Relaxed point defects in Y5Ag2Sb (I4/mcm)

Each is one defect in a periodic cell, named by the atoms that it adds and removes. Nearby atoms may have rearranged, and its site needn't be the most stable one. Unless it was free, the lattice is the bulk crystal's, which may come from another functional.

One Sb vacancy (Ag16Sb7Y40), relaxed in r2SCAN+rVV10:
63
Lattice="-8.0579 -8.0579 0 0 -16.1158 0 -16.1158 -16.1158 13.0768" pbc="T T T"
Ag -6.989 -21.238 0.046
Ag -2.936 -15.047 0.046
Y -4.029 -12.087 0.006
Ag -5.122 -9.126 0.046
Y -8.058 -8.058 0.012
Y -4.029 -4.029 0.006
Ag -1.068 -2.936 0.046
Y -9.334 -21.352 1.919
Y -6.806 -18.878 1.914
Y -2.822 -17.392 1.919
Y -5.296 -14.864 1.914
Y -9.31 -13.354 1.914
Y -6.782 -10.88 1.919
Y -2.762 -9.31 1.914
Y -5.236 -6.782 1.919
Sb -8.058 -16.116 3.269
Sb -4.029 -12.087 3.269
Sb -4.029 -4.029 3.269
Y -13.354 -25.425 4.625
Y -10.88 -22.898 4.619
Y -6.782 -21.352 4.619
Y -9.31 -18.878 4.625
Y -13.294 -17.392 4.619
Y -10.82 -14.864 4.625
Y -6.806 -13.354 4.625
Y -9.334 -10.88 4.619
Ag -10.994 -25.242 6.493
Ag -9.126 -21.238 6.493
Y -12.087 -20.145 6.533
Ag -15.047 -19.052 6.493
Ag -13.18 -15.047 6.493
Y -12.087 -12.087 6.533
Y -8.058 -8.058 6.527
Ag -15.037 -27.122 6.551
Y -16.116 -24.174 6.569
Ag -13.168 -23.095 6.551
Ag -11.006 -17.194 6.551
Ag -9.136 -13.168 6.551
Y -14.867 -29.467 8.445
Y -10.823 -22.925 8.445
Y -17.365 -18.88 8.445
Y -13.351 -17.365 8.445
Y -17.371 -26.964 8.455
Y -13.325 -25.429 8.455
Y -14.86 -21.383 8.455
Y -10.848 -14.86 8.455
Sb -16.116 -24.174 9.808
Sb -12.087 -20.145 9.808
Sb -16.116 -16.116 9.808
Sb -12.087 -12.087 9.808
Y -18.88 -33.481 11.17
Y -21.383 -30.976 11.16
Y -17.365 -29.467 11.17
Y -14.86 -26.964 11.16
Y -18.906 -25.429 11.16
Y -21.409 -22.925 11.17
Y -17.371 -21.383 11.16
Y -14.867 -18.88 11.17
Y -16.116 -24.174 13.047
Ag -21.226 -33.31 13.064
Ag -23.095 -29.284 13.064
Ag -17.194 -27.122 13.064
Ag -19.064 -23.095 13.064
